Relaxed point defects in CdCuAlTe3 (I-42d)

Each is one defect in a periodic cell, named by the atoms that it adds and removes. Nearby atoms may have rearranged, and its site needn't be the most stable one. Unless it was free, the lattice is the bulk crystal's, which may come from another functional.

One interstitial Te atom (Al16Cd16Cu16Te49, charge -1, atomic moments summing to 0.6 μB), loosely relaxed in r2SCAN:
97
Lattice="0 12.3646 0 12.3646 6.1823 0 3.0911 -3.0911 -18.7269" pbc="T T T"
Cd 9.329 3.047 -18.67
Cd 15.447 3.134 -18.717
Cd 6.207 6.212 -18.7
Cd 12.301 6.293 -18.724
Cd 9.335 9.238 -18.701
Te 13.16 9.911 -17.972
Te 7.706 4.593 -16.96
Te 13.924 4.719 -16.993
Te 7.767 10.855 -16.979
Te 4.607 1.537 -16.904
Te 10.855 1.531 -16.871
Te 4.664 7.801 -16.946
Te 10.583 7.536 -16.848
Cu 3.056 0.01 -15.488
Al 6.177 3.096 -15.461
Al 12.442 3.171 -15.459
Al 6.227 9.325 -15.481
Al 12.22 9.271 -15.495
Cu 9.258 12.348 -15.468
Cu 9.125 6.059 -15.411
Te 13.59 11.611 -15.361
Cu 3.395 6.63 -15.097
Te 13.917 7.734 -14.056
Te 7.815 1.581 -14.021
Te 10.762 4.634 -13.994
Te 4.647 4.653 -13.953
Te 7.709 7.68 -13.992
Te 10.468 10.655 -13.95
Te 4.657 10.921 -14.029
Te 14.106 14.374 -13.75
Al 12.463 12.219 -12.958
Cu 3.073 3.077 -12.59
Al 12.365 6.205 -12.56
Al 6.234 0.056 -12.535
Cu 9.342 3.047 -12.52
Al 6.212 6.149 -12.469
Cu 9.082 9.182 -12.449
Cu 3.331 9.584 -12.31
Te 10.904 13.786 -11.265
Te 13.918 10.809 -11.196
Te 4.624 1.594 -11.13
Te 7.822 4.597 -11.077
Te 10.767 7.734 -11.106
Te 13.928 4.744 -11.002
Te 4.656 7.747 -11.046
Te 7.694 10.824 -11.038
Cd 12.342 15.357 -9.452
Cd 3.035 6.162 -9.385
Cd 12.352 9.323 -9.411
Cd 9.351 12.406 -9.409
Cd 3.133 0.102 -9.287
Cd 6.205 3.09 -9.341
Cd 9.323 6.162 -9.302
Cd 6.176 9.283 -9.264
Te 1.485 1.567 -7.584
Te 10.864 4.574 -7.603
Te 4.642 4.674 -7.609
Te 1.517 7.692 -7.582
Te 7.735 7.688 -7.562
Te 10.83 10.852 -7.578
Te 7.741 13.856 -7.592
Te 4.626 10.858 -7.543
Al 3.07 3.116 -6.179
Cu 12.372 6.129 -6.183
Cu 6.176 6.175 -6.146
Al 3.071 9.261 -6.144
Al 9.282 9.272 -6.145
Cu 6.2 12.362 -6.132
Cu 12.358 12.364 -6.122
Al 9.267 15.439 -6.139
Te 4.588 1.49 -4.739
Te 1.555 4.689 -4.68
Te 7.711 4.681 -4.692
Te 10.808 7.604 -4.744
Te 4.64 7.673 -4.697
Te 1.54 10.863 -4.68
Te 7.725 10.852 -4.672
Te 10.809 13.85 -4.658
Al 6.091 3.101 -3.28
Al 12.382 9.18 -3.307
Cu 3.109 6.188 -3.232
Cu 9.248 6.185 -3.232
Al 6.177 9.254 -3.205
Cu 3.101 12.346 -3.236
Cu 9.257 12.349 -3.211
Al 12.344 15.463 -3.214
Te 10.864 10.737 -1.897
Te 7.624 13.912 -1.887
Te 1.581 1.504 -1.793
Te 4.62 4.686 -1.761
Te 7.737 7.698 -1.762
Te 1.611 7.76 -1.811
Te 4.636 10.846 -1.779
Te 10.813 17.06 -1.783
Cd 0.199 6.088 -0.132
Cd 9.201 15.526 -0.083
Cd 3.075 3.104 0

One interstitial Al atom (Al17Cd16Cu16Te48, charge +3), relaxed in r2SCAN:
97
Lattice="0 12.3646 0 12.3646 6.1823 0 3.0911 -3.0911 -18.7269" pbc="T T T"
Cd 6.173 -0.032 -18.68
Cd 6.191 6.208 -18.683
Te 10.869 1.633 -17.012
Te 13.975 4.675 -16.967
Te 10.757 7.687 -16.965
Te 13.856 10.743 -16.994
Te 4.581 1.553 -16.938
Te 7.784 4.629 -16.935
Te 4.578 7.703 -16.907
Te 7.801 10.849 -16.904
Al 12.345 12.362 -15.567
Cu 3.089 0.002 -15.502
Al 6.185 3.088 -15.516
Al 12.354 3.3 -15.483
Cu 2.99 6.154 -15.491
Cu 9.278 6.18 -15.501
Al 12.378 9.061 -15.48
Al 6.189 9.275 -15.503
Cu 9.424 12.388 -15.492
Te 7.801 1.536 -14.069
Te 4.575 4.634 -14.059
Te 7.757 7.697 -14.068
Te 4.613 10.848 -14.07
Te 10.726 4.68 -13.986
Te 14.007 7.68 -13.986
Te 10.854 10.781 -13.958
Te 13.871 13.925 -13.976
Al 6.201 0.011 -12.571
Cu 3.132 3.085 -12.582
Cu 9.231 3.091 -12.588
Al 6.17 6.166 -12.569
Al 12.366 6.18 -12.522
Cu 9.111 9.127 -12.453
Cu 3.257 9.416 -12.458
Al 12.363 12.363 -12.284
Te 4.63 1.552 -11.14
Te 7.737 4.621 -11.14
Te 13.912 4.587 -11.123
Te 4.604 7.712 -11.134
Te 10.819 7.769 -11.119
Te 7.757 10.825 -11.128
Te 13.996 10.766 -11.075
Te 10.734 13.962 -11.073
Cd 3.116 -0.02 -9.363
Cd 9.257 6.185 -9.363
Cd 6.183 9.264 -9.359
Cd 6.179 3.091 -9.345
Cd 3.117 6.189 -9.282
Cd 12.368 9.272 -9.289
Cd 9.248 12.351 -9.287
Cd 12.363 15.452 -9.284
Te 1.55 1.492 -7.594
Te 4.669 4.652 -7.56
Te 10.823 4.687 -7.586
Te 1.534 7.696 -7.553
Te 7.711 7.698 -7.596
Te 4.666 10.836 -7.595
Te 10.832 10.847 -7.564
Te 7.695 13.893 -7.565
Al 3.088 3.08 -6.154
Al 9.266 9.265 -6.154
Al 9.273 15.466 -6.16
Cu 6.192 6.192 -6.139
Cu 12.369 6.187 -6.145
Al 3.108 9.278 -6.15
Cu 6.17 12.361 -6.141
Cu 12.358 12.364 -6.128
Te 4.621 1.472 -4.693
Te 1.534 4.679 -4.693
Te 7.729 4.692 -4.689
Te 4.654 7.678 -4.686
Te 10.822 7.671 -4.697
Te 1.559 10.885 -4.702
Te 7.72 10.87 -4.699
Te 10.816 13.866 -4.692
Al 6.175 3.078 -3.281
Cu 3.09 6.18 -3.275
Cu 9.277 6.182 -3.267
Cu 9.269 12.367 -3.278
Al 12.375 15.468 -3.279
Al 6.18 9.291 -3.232
Al 12.368 9.255 -3.236
Cu 3.086 12.363 -3.226
Te 1.575 1.525 -1.77
Te 4.548 4.58 -1.831
Te 7.779 7.715 -1.807
Te 1.628 7.775 -1.83
Te 4.604 10.838 -1.77
Te 10.769 10.833 -1.815
Te 7.688 13.824 -1.828
Te 10.857 17.078 -1.824
Cd 0.244 6.003 -0.274
Cd 5.925 6.358 -0.278
Cd 9.273 15.451 -0.284
Cd 9.276 9.276 -0.008
Cd 0.051 12.354 -0.012
Cd 6.129 12.366 -0.011

Te in place of one Cu atom (Al16Cd16Cu15Te49, charge +3), loosely relaxed in r2SCAN:
96
Lattice="0 12.3646 0 12.3646 6.1823 0 3.0911 -3.0911 -18.7269" pbc="T T T"
Te 4.617 1.54 -17.001
Te 10.777 1.519 -16.978
Te 7.755 4.65 -16.973
Te 13.944 4.657 -16.99
Te 4.606 7.715 -16.992
Te 10.789 7.716 -16.971
Te 13.933 10.834 -16.991
Te 7.776 10.851 -16.976
Cu 3.047 0.061 -15.575
Al 6.19 3.085 -15.568
Al 12.292 3.169 -15.632
Cu 3.149 6.125 -15.575
Al 6.249 9.213 -15.623
Al 12.354 9.282 -15.567
Cu 9.274 6.181 -15.546
Cu 9.279 12.367 -15.511
Te 4.738 11.017 -14.243
Te 13.817 13.718 -14.236
Te 7.795 1.562 -14.078
Te 4.593 4.601 -14.07
Te 10.747 4.638 -14.068
Te 7.796 7.725 -14.075
Te 13.954 7.762 -14.078
Te 10.75 10.798 -14.067
Al 6.296 6.059 -12.681
Al 12.25 6.314 -12.683
Cu 3.092 3.084 -12.607
Cu 9.299 3.064 -12.612
Cu 9.24 9.291 -12.608
Al 6.252 0.091 -12.521
Al 12.292 12.258 -12.508
Te 2.997 9.223 -12.364
Te 4.603 1.582 -11.145
Te 7.793 4.566 -11.142
Te 10.753 7.799 -11.138
Te 7.753 10.818 -11.144
Te 13.949 10.771 -11.143
Te 10.8 13.914 -11.147
Te 13.648 4.922 -10.894
Te 4.893 7.451 -10.9
Cd 9.277 6.176 -9.362
Cd 6.189 3.086 -9.331
Cd 12.357 9.278 -9.326
Cd 9.276 12.367 -9.324
Cd 3.209 0.124 -9.224
Cd 2.992 6.051 -9.228
Cd 6.306 9.365 -9.238
Cd 12.249 15.355 -9.228
Te 10.807 4.683 -7.551
Te 7.746 7.675 -7.553
Te 10.834 10.848 -7.573
Te 7.713 13.881 -7.573
Te 1.515 1.542 -7.543
Te 4.675 4.636 -7.54
Te 1.536 7.697 -7.547
Te 4.657 10.837 -7.55
Al 3.095 3.088 -6.094
Cu 6.188 6.187 -6.114
Cu 12.36 6.184 -6.116
Al 3.093 9.272 -6.1
Al 9.286 9.277 -6.117
Cu 6.193 12.371 -6.119
Cu 12.353 12.358 -6.115
Al 9.256 15.456 -6.118
Te 4.642 1.48 -4.669
Te 1.543 4.696 -4.671
Te 7.721 4.692 -4.667
Te 4.645 7.672 -4.674
Te 10.827 7.676 -4.671
Te 1.542 10.875 -4.678
Te 7.729 10.871 -4.676
Te 10.816 13.861 -4.678
Al 6.176 3.092 -3.214
Cu 3.088 6.189 -3.233
Cu 9.271 6.191 -3.236
Al 6.187 9.275 -3.212
Al 12.368 9.276 -3.212
Cu 3.091 12.357 -3.232
Cu 9.273 12.369 -3.236
Al 12.362 15.457 -3.219
Te 1.567 1.514 -1.794
Te 4.614 4.667 -1.792
Te 1.563 7.705 -1.795
Te 7.748 7.699 -1.787
Te 4.62 10.846 -1.789
Te 10.799 10.849 -1.794
Te 7.744 13.884 -1.793
Te 10.796 17.032 -1.8
Cd 3.097 3.083 -0.053
Cd 12.362 6.179 -0.061
Cd 12.365 12.365 -0.058
Cd 9.271 15.464 -0.055
Cd 6.17 6.19 -0.043
Cd 3.106 9.258 -0.046
Cd 9.26 9.295 -0.045
Cd 6.189 12.358 -0.042

Te in place of one Cu atom (Al16Cd16Cu15Te49, charge +1), loosely relaxed in r2SCAN:
96
Lattice="0 12.3646 0 12.3646 6.1823 0 3.0911 -3.0911 -18.7269" pbc="T T T"
Te 4.601 1.515 -16.983
Te 10.741 1.513 -17.012
Te 7.723 4.644 -16.993
Te 13.908 4.601 -16.963
Te 4.562 7.683 -16.96
Te 10.78 7.689 -16.993
Te 7.751 10.806 -16.98
Te 13.923 10.813 -16.989
Cu 2.996 0.037 -15.579
Al 12.332 3.009 -15.55
Al 6.177 3.079 -15.552
Cu 9.259 6.159 -15.563
Al 6.223 9.173 -15.612
Al 12.331 9.272 -15.579
Cu 3.028 6.16 -15.512
Cu 9.262 12.352 -15.54
Te 4.757 11.024 -14.213
Te 7.829 1.585 -14.089
Te 4.574 4.615 -14.089
Te 10.756 4.625 -14.114
Te 7.781 7.692 -14.079
Te 13.923 7.749 -14.078
Te 10.718 10.774 -14.098
Te 13.859 13.842 -14.086
Al 6.3 6.012 -12.667
Al 12.221 6.281 -12.681
Al 12.323 12.311 -12.661
Cu 3.079 3.094 -12.627
Cu 9.358 3.06 -12.628
Cu 9.223 9.277 -12.635
Al 6.275 0.116 -12.542
Te 3.673 9.742 -11.898
Te 4.603 1.599 -11.162
Te 7.844 4.524 -11.152
Te 10.714 7.801 -11.15
Te 7.762 10.818 -11.162
Te 13.912 10.786 -11.191
Te 10.804 13.872 -11.169
Te 13.606 4.952 -10.883
Te 5.041 7.396 -10.817
Cd 6.185 3.104 -9.354
Cd 9.269 6.173 -9.364
Cd 12.358 9.279 -9.371
Cd 9.281 12.368 -9.353
Cd 3.153 0.139 -9.267
Cd 2.986 6.078 -9.324
Cd 12.25 15.353 -9.302
Cd 6.355 9.388 -9.205
Te 4.644 4.652 -7.567
Te 10.808 4.657 -7.564
Te 1.534 7.699 -7.586
Te 10.835 10.846 -7.584
Te 4.633 10.855 -7.567
Te 7.704 13.878 -7.592
Te 1.507 1.572 -7.533
Te 7.781 7.679 -7.513
Al 3.087 3.108 -6.102
Cu 6.172 6.181 -6.13
Cu 12.354 6.179 -6.132
Al 3.085 9.271 -6.131
Al 9.312 9.278 -6.103
Cu 6.178 12.373 -6.132
Cu 12.354 12.369 -6.139
Al 9.247 15.449 -6.133
Te 4.631 1.489 -4.674
Te 1.532 4.706 -4.67
Te 7.708 4.682 -4.677
Te 4.633 7.677 -4.684
Te 10.833 7.665 -4.658
Te 1.533 10.864 -4.687
Te 7.724 10.873 -4.684
Te 10.807 13.855 -4.688
Al 6.168 3.087 -3.211
Cu 3.079 6.198 -3.234
Cu 9.261 6.174 -3.234
Al 6.178 9.278 -3.222
Al 12.371 9.271 -3.208
Cu 3.082 12.356 -3.24
Cu 9.269 12.363 -3.236
Al 12.349 15.45 -3.222
Te 1.559 1.504 -1.787
Te 4.597 4.66 -1.797
Te 1.543 7.699 -1.789
Te 7.731 7.698 -1.8
Te 4.607 10.839 -1.792
Te 10.79 10.828 -1.792
Te 7.737 13.881 -1.796
Te 10.791 17.019 -1.792
Cd 3.09 3.073 -0.035
Cd 6.155 6.187 -0.046
Cd 12.353 6.176 -0.032
Cd 9.273 9.246 -0.023
Cd 3.066 9.276 -0.031
Cd 6.191 12.346 -0.044
Cd 12.341 12.35 -0.038
Cd 9.26 15.45 -0.022

Te in place of one Al atom (Al15Cd16Cu16Te49, charge +1), relaxed in r2SCAN:
96
Lattice="0 12.3646 0 12.3646 6.1823 0 3.0911 -3.0911 -18.7269" pbc="T T T"
Cd 6.18 0 -18.681
Cd 9.279 3.098 -18.708
Cd 6.183 6.185 -18.711
Cd 12.378 6.191 -18.696
Cd 9.273 9.271 -18.724
Cd 12.347 12.356 -18.691
Cd 15.45 15.447 -18.71
Te 4.598 1.542 -16.947
Te 10.786 1.536 -16.939
Te 13.941 4.644 -16.944
Te 7.755 4.653 -16.949
Te 4.608 7.713 -16.948
Te 10.785 7.714 -16.95
Te 7.759 10.821 -16.944
Te 13.942 10.832 -16.947
Cu 3.093 -0.006 -15.505
Al 6.178 3.096 -15.519
Al 12.363 3.092 -15.512
Cu 3.088 6.187 -15.503
Cu 9.273 6.181 -15.503
Al 6.181 9.269 -15.512
Al 12.366 9.269 -15.522
Cu 9.271 12.361 -15.504
Te 7.772 1.543 -14.067
Te 10.768 4.637 -14.052
Te 4.59 4.65 -14.058
Te 7.778 7.722 -14.054
Te 13.953 7.713 -14.064
Te 10.775 10.818 -14.063
Te 13.959 13.91 -14.052
Te 4.584 10.815 -14.05
Al 6.185 -0.001 -12.599
Cu 3.09 3.088 -12.65
Cu 9.254 3.098 -12.625
Al 6.185 6.184 -12.585
Al 12.362 6.178 -12.587
Cu 3.09 9.269 -12.604
Cu 9.295 9.259 -12.627
Al 12.364 12.36 -12.597
Te 4.623 1.594 -11.189
Te 7.755 4.622 -11.152
Te 10.79 7.734 -11.152
Te 7.785 10.805 -11.191
Te 13.922 10.762 -11.184
Te 10.764 13.918 -11.188
Te 13.943 4.617 -11.147
Te 4.604 7.743 -11.145
Cd 3.075 0.065 -9.433
Cd 6.178 3.102 -9.386
Cd 3.115 6.106 -9.435
Cd 9.276 6.176 -9.378
Cd 6.244 9.255 -9.435
Cd 12.363 9.258 -9.385
Cd 9.274 12.36 -9.397
Cd 12.304 15.475 -9.435
Te 1.286 7.447 -7.757
Te 4.901 11.095 -7.754
Te 1.536 1.524 -7.586
Te 4.653 4.662 -7.582
Te 10.859 4.681 -7.591
Te 7.695 7.681 -7.596
Te 10.78 10.794 -7.616
Te 7.77 13.934 -7.616
Te 3.081 9.268 -6.252
Al 9.231 9.26 -6.151
Al 3.092 3.094 -6.149
Cu 6.229 6.132 -6.128
Cu 12.322 6.244 -6.13
Cu 12.268 12.251 -6.11
Cu 6.278 12.482 -6.113
Al 9.317 15.47 -6.15
Te 4.646 1.516 -4.67
Te 1.537 4.672 -4.668
Te 7.764 4.666 -4.665
Te 10.784 7.702 -4.664
Te 7.724 10.875 -4.676
Te 10.828 13.859 -4.675
Te 4.788 7.484 -4.522
Te 1.394 11.071 -4.521
Al 6.202 3.09 -3.193
Cu 3.081 6.126 -3.176
Cu 9.274 6.185 -3.213
Al 6.226 9.285 -3.162
Al 12.347 9.279 -3.192
Cu 3.106 12.424 -3.179
Cu 9.273 12.37 -3.225
Al 12.322 15.453 -3.159
Te 1.569 7.711 -1.782
Te 4.617 10.839 -1.78
Te 10.792 10.852 -1.769
Te 7.751 13.88 -1.767
Te 1.545 1.542 -1.746
Te 4.637 4.636 -1.741
Te 7.769 7.699 -1.749
Te 10.772 17.03 -1.746
Cd 12.363 12.37 -0.002

Cu in place of one Te atom (Al16Cd16Cu17Te47, charge -3), relaxed in r2SCAN:
96
Lattice="0 12.3646 0 12.3646 6.1823 0 3.0911 -3.0911 -18.7269" pbc="T T T"
Cd 9.172 9.388 -18.682
Cd 12.534 12.243 -18.685
Cd 5.777 0.982 -18.395
Cd 2.991 1.609 -17.862
Te 13.739 4.487 -17.066
Te 14.147 10.599 -17.064
Te 7.582 11.006 -17.062
Te 10.754 1.392 -17.021
Te 4.619 7.706 -16.998
Te 10.782 7.765 -16.987
Te 7.742 4.605 -16.936
Cu 4.694 1.191 -16.042
Cu 2.666 0.022 -15.736
Al 6.157 2.863 -15.553
Al 12.246 2.979 -15.561
Cu 3.094 6.106 -15.569
Cu 9.251 6.203 -15.559
Al 6.183 9.34 -15.629
Al 12.42 9.31 -15.574
Cu 9.217 12.287 -15.517
Te 4.554 11.014 -14.274
Te 4.664 4.677 -14.059
Te 10.76 4.662 -14.073
Te 7.762 7.793 -14.102
Te 10.801 10.815 -14.076
Te 13.967 13.894 -14.121
Te 7.969 1.582 -13.963
Te 13.906 7.738 -14.011
Cu 3.11 9.389 -12.774
Al 6.213 0.084 -12.716
Cu 3.137 3.136 -12.651
Al 12.313 6.227 -12.576
Al 6.158 6.256 -12.621
Cu 9.269 9.301 -12.627
Al 12.397 12.365 -12.618
Cu 9.37 3.151 -12.51
Te 4.639 1.584 -11.19
Te 13.954 4.653 -11.205
Te 4.59 7.861 -11.202
Te 7.719 10.837 -11.203
Te 13.958 10.805 -11.157
Te 7.746 4.683 -11.148
Te 10.74 7.773 -11.108
Te 10.88 13.928 -11.11
Cd 3.124 0.016 -9.413
Cd 6.194 3.111 -9.397
Cd 3.121 6.237 -9.424
Cd 6.182 9.318 -9.391
Cd 12.371 9.292 -9.373
Cd 9.262 12.365 -9.416
Cd 12.465 15.47 -9.376
Cd 9.247 6.194 -9.328
Te 1.562 1.528 -7.61
Te 4.649 4.682 -7.616
Te 10.887 4.672 -7.625
Te 1.577 7.705 -7.574
Te 7.689 7.74 -7.576
Te 4.662 10.874 -7.587
Te 10.817 10.857 -7.601
Te 7.744 13.905 -7.61
Al 9.335 15.465 -6.169
Al 3.102 3.11 -6.138
Cu 6.166 6.197 -6.132
Cu 12.401 6.185 -6.14
Al 3.111 9.3 -6.125
Al 9.282 9.277 -6.128
Cu 6.209 12.391 -6.135
Cu 12.372 12.359 -6.141
Te 4.659 1.51 -4.686
Te 1.546 4.683 -4.681
Te 7.775 4.69 -4.737
Te 4.62 7.688 -4.662
Te 10.842 7.677 -4.69
Te 1.565 10.875 -4.66
Te 7.74 10.876 -4.666
Te 10.848 13.87 -4.684
Al 6.222 3.131 -3.22
Cu 3.038 6.244 -3.165
Cu 9.3 6.167 -3.235
Al 12.386 9.24 -3.16
Al 6.163 9.288 -3.192
Cu 3.068 12.419 -3.186
Cu 9.298 12.377 -3.206
Al 12.458 15.398 -3.144
Te 4.618 4.627 -1.841
Te 7.718 7.677 -1.81
Te 4.599 10.839 -1.75
Te 10.895 10.892 -1.753
Te 7.752 13.889 -1.772
Te 10.844 17.007 -1.787
Te 1.673 1.659 -1.717
Te 1.383 7.531 -1.648
Cd 0.098 0.05 -0.09
Cd 3.035 9.125 -0.062
Cd 9.229 9.331 -0.099
Cd 6.117 6.134 -0.025

Cu in place of one Te atom (Al16Cd16Cu17Te47, charge -2, atomic moments summing to 0.5 μB), relaxed in r2SCAN:
96
Lattice="0 12.3646 0 12.3646 6.1823 0 3.0911 -3.0911 -18.7269" pbc="T T T"
Cd 9.205 9.353 -18.711
Cd 12.532 12.245 -18.695
Cd 5.797 0.559 -18.417
Cd 3.002 1.668 -17.879
Te 13.733 4.495 -17.083
Te 14.143 10.6 -17.067
Te 10.775 1.4 -17.022
Te 4.62 7.706 -16.994
Te 10.785 7.762 -16.978
Te 7.64 10.964 -17.037
Te 7.759 4.625 -16.948
Cu 4.763 1.147 -16.122
Cu 2.705 0.012 -15.77
Al 6.214 2.856 -15.591
Al 12.259 2.987 -15.554
Cu 3.1 6.1 -15.568
Al 6.174 9.329 -15.614
Al 12.413 9.322 -15.572
Cu 9.258 6.208 -15.548
Cu 9.234 12.321 -15.506
Te 4.571 11.053 -14.287
Te 4.673 4.64 -14.093
Te 10.77 4.662 -14.073
Te 13.94 7.742 -14.054
Te 7.763 7.791 -14.097
Te 10.804 10.826 -14.074
Te 13.976 13.895 -14.126
Te 7.971 1.588 -13.948
Cu 3.101 9.403 -12.776
Al 6.232 0.084 -12.678
Cu 3.144 3.133 -12.654
Al 6.164 6.227 -12.634
Al 12.35 6.212 -12.595
Cu 9.276 9.301 -12.625
Al 12.404 12.373 -12.608
Cu 9.379 3.162 -12.502
Te 4.639 1.585 -11.182
Te 13.957 4.646 -11.188
Te 4.598 7.858 -11.235
Te 7.728 10.825 -11.189
Te 13.97 10.807 -11.164
Te 7.754 4.686 -11.143
Te 10.774 7.765 -11.139
Te 10.88 13.933 -11.104
Cd 3.124 0.021 -9.402
Cd 6.191 3.124 -9.389
Cd 3.118 6.258 -9.433
Cd 6.176 9.305 -9.388
Cd 12.377 9.295 -9.382
Cd 9.262 12.374 -9.405
Cd 12.436 15.484 -9.352
Cd 9.266 6.211 -9.341
Te 1.552 1.53 -7.607
Te 4.64 4.698 -7.621
Te 10.853 4.678 -7.597
Te 1.572 7.716 -7.574
Te 7.694 7.737 -7.579
Te 4.662 10.875 -7.584
Te 10.824 10.86 -7.605
Te 7.73 13.91 -7.604
Al 3.09 3.123 -6.15
Cu 6.161 6.202 -6.131
Cu 12.389 6.191 -6.138
Al 3.106 9.307 -6.124
Al 9.278 9.289 -6.138
Cu 6.202 12.397 -6.128
Cu 12.367 12.372 -6.143
Al 9.293 15.471 -6.142
Te 4.644 1.528 -4.682
Te 1.54 4.696 -4.679
Te 7.721 4.697 -4.692
Te 4.612 7.69 -4.659
Te 10.832 7.688 -4.689
Te 1.552 10.881 -4.655
Te 7.74 10.885 -4.664
Te 10.839 13.881 -4.682
Al 6.156 3.139 -3.168
Cu 9.29 6.174 -3.241
Cu 3.023 6.259 -3.157
Al 6.159 9.296 -3.202
Al 12.36 9.271 -3.173
Cu 3.079 12.418 -3.199
Cu 9.29 12.396 -3.211
Al 12.446 15.401 -3.144
Te 4.554 4.662 -1.753
Te 7.713 7.685 -1.818
Te 4.595 10.844 -1.754
Te 7.738 13.909 -1.77
Te 10.826 17.01 -1.795
Te 1.628 1.632 -1.731
Te 10.885 10.915 -1.741
Te 1.375 7.543 -1.636
Cd 0.066 0.017 -0.073
Cd 3.039 9.136 -0.066
Cd 9.212 9.337 -0.11
Cd 6.156 6.159 -0.007

Cu in place of one Al atom (Al15Cd16Cu17Te48, charge -2), relaxed in r2SCAN:
96
Lattice="0 12.3646 0 12.3646 6.1823 0 3.0911 -3.0911 -18.7269" pbc="T T T"
Te 4.606 1.542 -16.956
Te 7.752 4.652 -16.966
Te 4.612 7.717 -16.961
Te 10.796 7.715 -16.958
Te 7.757 10.818 -16.957
Te 13.936 10.829 -16.957
Te 10.788 1.535 -16.948
Te 13.94 4.643 -16.949
Cu 3.095 0 -15.504
Al 6.181 3.099 -15.522
Al 12.364 3.089 -15.51
Cu 3.089 6.187 -15.505
Cu 9.272 6.181 -15.507
Al 6.179 9.271 -15.514
Al 12.367 9.271 -15.519
Cu 9.268 12.36 -15.504
Te 7.771 1.546 -14.056
Te 13.952 7.72 -14.051
Te 10.773 10.814 -14.052
Te 4.591 4.643 -14.049
Te 10.772 4.64 -14.046
Te 7.772 7.72 -14.048
Te 4.589 10.818 -14.043
Te 13.957 13.909 -14.043
Al 6.185 0.003 -12.566
Cu 3.09 3.089 -12.606
Cu 9.265 3.093 -12.597
Al 6.17 6.192 -12.552
Al 12.376 6.169 -12.553
Cu 3.093 9.271 -12.574
Cu 9.279 9.263 -12.595
Al 12.359 12.36 -12.567
Te 4.604 1.559 -11.152
Te 7.755 10.795 -11.155
Te 13.939 10.8 -11.154
Te 10.789 13.928 -11.152
Te 7.75 4.623 -11.138
Te 13.937 4.625 -11.119
Te 4.612 7.736 -11.115
Te 10.795 7.735 -11.137
Cd 9.273 12.359 -9.363
Cd 3.179 -0.056 -9.305
Cd 6.165 3.088 -9.347
Cd 3.004 6.23 -9.307
Cd 9.274 6.177 -9.333
Cd 12.38 9.274 -9.348
Cd 6.124 9.36 -9.31
Cd 12.421 15.367 -9.31
Te 1.537 1.506 -7.59
Te 4.65 4.674 -7.588
Te 10.86 4.667 -7.594
Te 7.691 7.697 -7.596
Te 10.82 10.835 -7.586
Te 7.735 13.898 -7.588
Te 1.568 7.736 -7.534
Te 4.619 10.807 -7.532
Al 3.091 3.093 -6.162
Al 9.241 9.27 -6.158
Cu 6.163 12.353 -6.199
Cu 12.385 12.384 -6.196
Al 9.308 15.461 -6.154
Cu 6.165 6.201 -6.089
Cu 12.385 6.171 -6.087
Cu 3.092 9.273 -6.118
Te 4.637 1.487 -4.694
Te 1.548 4.696 -4.69
Te 7.74 4.677 -4.687
Te 4.609 7.701 -4.717
Te 10.807 7.69 -4.688
Te 1.577 10.847 -4.72
Te 7.704 10.864 -4.69
Te 10.844 13.864 -4.685
Cu 3.131 6.204 -3.258
Al 6.138 9.205 -3.271
Cu 3.052 12.352 -3.263
Cu 9.27 12.366 -3.265
Al 12.409 15.528 -3.272
Al 6.18 3.085 -3.237
Cu 9.273 6.185 -3.227
Al 12.367 9.282 -3.237
Te 1.559 1.531 -1.781
Te 4.625 4.652 -1.782
Te 1.562 7.71 -1.809
Te 7.753 7.71 -1.773
Te 4.617 10.839 -1.809
Te 10.804 10.853 -1.788
Te 7.742 13.877 -1.786
Te 10.792 17.021 -1.773
Cd 3.092 3.092 -0.01
Cd 0.015 6.204 -0.036
Cd 6.188 6.182 -0.028
Cd 12.359 6.18 -0.029
Cd 3.089 9.277 -0.044
Cd 9.285 9.271 -0.014
Cd 6.167 12.338 -0.035
Cd 9.265 15.457 -0.013
